Relaxed point defects in Cs2Cd3Te4 (Ibam)

Each is one defect in a periodic cell, named by the atoms that it adds and removes. Nearby atoms may have rearranged, and its site needn't be the most stable one. Unless it was free, the lattice is the bulk crystal's, which may come from another functional.

Cd in place of one Te atom (Cd19Cs12Te23, charge +1, atomic moments summing to 0.5 μB), relaxed in r2SCAN+rVV10:
54
Lattice="0 13.1246 0 10.0734 6.5623 -7.7468 -10.0734 6.5623 -7.7468" pbc="T T T"
Te 1.824 11.457 -13.335
Te -1.776 14.843 -13.332
Te -1.278 21.075 -13.284
Cd 2.6 16.905 -12.092
Cd 3.225 19.677 -11.869
Cd 0.377 19.162 -11.827
Cd 0.099 9.927 -11.699
Cd -3.216 22.457 -11.673
Cd -3.235 13.059 -11.644
Cd 3.218 13.282 -11.595
Cd -3.303 16.713 -11.632
Cd 3.375 22.931 -11.583
Cd -0.004 16.022 -11.515
Te -1.715 11.269 -10.018
Te 4.9 11.565 -9.968
Te -4.825 14.801 -10.004
Te 4.95 18.067 -10.038
Te -5.16 21.335 -9.965
Te -1.478 18.013 -9.928
Te 1.685 21.337 -9.896
Te 1.78 14.778 -9.728
Cs -5.06 11.528 -7.986
Cs -8.608 8.084 -7.914
Cs -8.273 14.75 -7.881
Cs 8.184 11.515 -7.829
Cs -1.559 14.675 -7.788
Cs -4.964 18.084 -7.791
Cs -1.832 8.116 -7.742
Cs 4.945 8.135 -7.656
Cs 1.556 11.482 -7.697
Cs 5.111 14.747 -7.744
Cs 1.791 18.047 -7.656
Cs 8.505 17.994 -7.717
Te -1.579 4.798 -5.588
Te 1.458 8.224 -5.556
Te -5.592 8.549 -5.644
Te -1.921 11.413 -5.631
Te 4.895 11.385 -5.584
Te -4.953 14.82 -5.577
Te 5.31 4.712 -5.524
Te 1.818 14.823 -5.519
Cd -3.625 9.639 -3.984
Cd -0.118 6.555 -3.86
Cd 3.358 9.507 -3.923
Cd -0.098 10.11 -3.92
Cd -3.291 13.097 -3.853
Cd 3.358 13.077 -3.895
Cd -0.022 16.109 -3.861
Cd 3.37 3.541 -3.839
Cd -3.376 3.592 -3.821
Te -1.761 8.312 -2.305
Te 1.485 4.868 -2.152
Te 1.789 11.356 -2.246
Te -1.885 14.832 -2.164

Cd in place of one Te atom (Cd19Cs12Te23, charge -1, atomic moments summing to 0.4 μB), relaxed in r2SCAN+rVV10:
54
Lattice="0 13.1246 0 10.0734 6.5623 -7.7468 -10.0734 6.5623 -7.7468" pbc="T T T"
Te -1.692 21.472 -13.374
Te 1.829 11.403 -13.286
Cd 1.83 18.324 -13.349
Te -1.716 14.98 -13.225
Cd 3.444 16.583 -12.044
Cd -0.248 19.456 -11.914
Cd -0.034 10.024 -11.668
Cd -3.288 13.197 -11.659
Cd 3.364 13.127 -11.585
Cd 0.186 16.522 -11.626
Cd 3.337 22.623 -11.624
Cd -3.432 22.76 -11.618
Cd -3.317 16.728 -11.529
Te 1.454 21.202 -10.116
Te -1.804 11.438 -9.975
Te 5.167 17.893 -10.001
Te 4.841 11.35 -9.885
Te -4.895 14.791 -9.921
Te 1.825 14.83 -9.948
Te -5.215 21.414 -9.911
Te -1.693 18.093 -9.742
Cs 1.793 18.077 -7.853
Cs -1.727 8.207 -7.764
Cs -5.021 11.481 -7.765
Cs 1.544 11.466 -7.802
Cs -1.507 14.757 -7.797
Cs 5.103 14.767 -7.767
Cs -8.28 14.857 -7.805
Cs -4.962 17.979 -7.765
Cs 4.913 8.147 -7.743
Cs 8.201 11.58 -7.742
Cs 8.474 18.157 -7.714
Cs -8.397 8.177 -7.559
Te -4.923 7.942 -5.581
Te -1.806 11.433 -5.573
Te -4.853 14.807 -5.56
Te 1.84 14.895 -5.551
Te -1.482 4.844 -5.48
Te 5.103 4.966 -5.526
Te 1.545 8.224 -5.524
Te 4.901 11.417 -5.543
Cd -3.353 9.523 -3.897
Cd 3.378 9.571 -3.859
Cd 0.007 10.127 -3.881
Cd 3.372 13.159 -3.904
Cd -3.371 3.544 -3.85
Cd 3.326 3.624 -3.79
Cd 0.017 6.548 -3.77
Cd -3.354 13.093 -3.831
Cd 0.021 16.123 -3.794
Te 1.824 11.475 -2.207
Te -1.505 8.309 -2.141
Te -1.823 14.816 -2.134
Te 1.513 4.849 -1.995

Cd in place of one Te atom (Cd19Cs12Te23, charge -3, atomic moments summing to 0.4 μB), relaxed in r2SCAN+rVV10:
54
Lattice="0 13.1246 0 10.0734 6.5623 -7.7468 -10.0734 6.5623 -7.7468" pbc="T T T"
Cd 1.477 17.963 -13.97
Te 1.822 11.364 -13.232
Te -1.81 14.84 -13.202
Te -1.495 21.21 -13.226
Cd 0.606 16.31 -11.866
Cd 3.201 18.671 -11.938
Cd -3.389 13.097 -11.676
Cd -3.393 22.596 -11.712
Cd -0.009 9.932 -11.589
Cd 3.343 13.297 -11.615
Cd 0.165 19.169 -11.591
Cd -3.19 16.692 -11.503
Cd 3.358 22.692 -11.519
Te -1.889 11.333 -9.988
Te -5.263 21.367 -9.973
Te 4.919 11.451 -9.928
Te -4.936 14.73 -9.898
Te 1.542 8.299 -9.787
Te 1.739 14.663 -9.817
Te 5.312 17.972 -9.815
Te -1.83 18.152 -9.62
Cs 1.765 18 -7.957
Cs -1.577 14.71 -7.875
Cs -5.109 11.435 -7.783
Cs 5.135 14.698 -7.756
Cs -8.48 8.034 -7.718
Cs -1.811 8.197 -7.694
Cs 4.97 8.159 -7.735
Cs 1.55 11.484 -7.725
Cs 8.184 11.507 -7.732
Cs -8.282 14.789 -7.747
Cs -5.042 17.989 -7.674
Cs 8.549 18.032 -7.568
Te -5.122 8.104 -5.707
Te 5.114 4.833 -5.622
Te -1.849 11.442 -5.579
Te 1.795 14.76 -5.629
Te -1.457 4.824 -5.542
Te 1.531 8.22 -5.53
Te 4.919 11.346 -5.519
Te -4.823 14.819 -5.441
Cd 3.304 3.541 -3.924
Cd 3.384 9.515 -3.854
Cd -3.617 9.557 -3.922
Cd -0.075 10.082 -3.9
Cd 3.336 13.084 -3.924
Cd 0.061 16.108 -3.87
Cd -3.297 3.58 -3.827
Cd -0.005 6.54 -3.805
Cd -3.25 13.095 -3.754
Te -1.623 8.283 -2.222
Te 1.774 11.394 -2.221
Te 1.553 4.836 -2.143
Te -1.73 14.829 -2.11

Cd in place of one Cs atom (Cd19Cs11Te24, charge +1), relaxed in r2SCAN+rVV10:
54
Lattice="0 13.1246 0 10.0734 6.5623 -7.7468 -10.0734 6.5623 -7.7468" pbc="T T T"
Te 1.791 11.372 -13.373
Te -1.884 14.823 -13.35
Te 1.592 17.82 -13.389
Te -1.662 21.36 -13.286
Cd 0 10.054 -11.67
Cd 3.225 13.1 -11.685
Cd -0.015 15.982 -11.655
Cd -3.377 16.675 -11.652
Cd -0.113 19.643 -11.684
Cd 3.332 22.691 -11.66
Cd -3.355 13.141 -11.609
Cd 3.329 16.661 -11.479
Cd -3.424 22.735 -11.529
Te -1.777 11.396 -9.955
Te 4.836 11.463 -9.993
Te -1.497 17.916 -9.962
Te 1.532 21.264 -10.025
Te -4.882 14.847 -9.925
Te 1.798 14.769 -9.9
Te 5.211 17.973 -9.915
Te -5.383 8.319 -9.782
Cs 8.235 11.461 -7.762
Cs -4.815 11.768 -7.763
Cs -8.324 14.671 -7.752
Cs 5.136 14.712 -7.753
Cs -4.974 18.066 -7.76
Cs 1.8 18.054 -7.756
Cs 8.618 18.173 -7.756
Cs -1.776 8.1 -7.741
Cs 4.869 8.202 -7.742
Cd -7.353 9.445 -7.736
Cs 1.564 11.403 -7.747
Cs -1.526 14.737 -7.746
Te -5.385 8.32 -5.706
Te 5.216 4.847 -5.576
Te -1.787 11.394 -5.555
Te -4.889 14.848 -5.59
Te 1.801 14.778 -5.589
Te -1.489 4.792 -5.536
Te 1.541 8.143 -5.49
Te 4.842 11.473 -5.508
Cd 3.328 3.545 -4.014
Cd -3.425 9.608 -3.96
Cd -3.386 3.549 -3.863
Cd 3.335 9.567 -3.852
Cd -3.373 13.134 -3.906
Cd -0.091 6.518 -3.818
Cd -0.003 10.054 -3.846
Cd 3.231 13.108 -3.808
Cd -0.02 15.984 -3.836
Te -1.658 8.231 -2.217
Te -1.904 14.81 -2.165
Te 1.591 4.688 -2.102
Te 1.79 11.362 -2.142
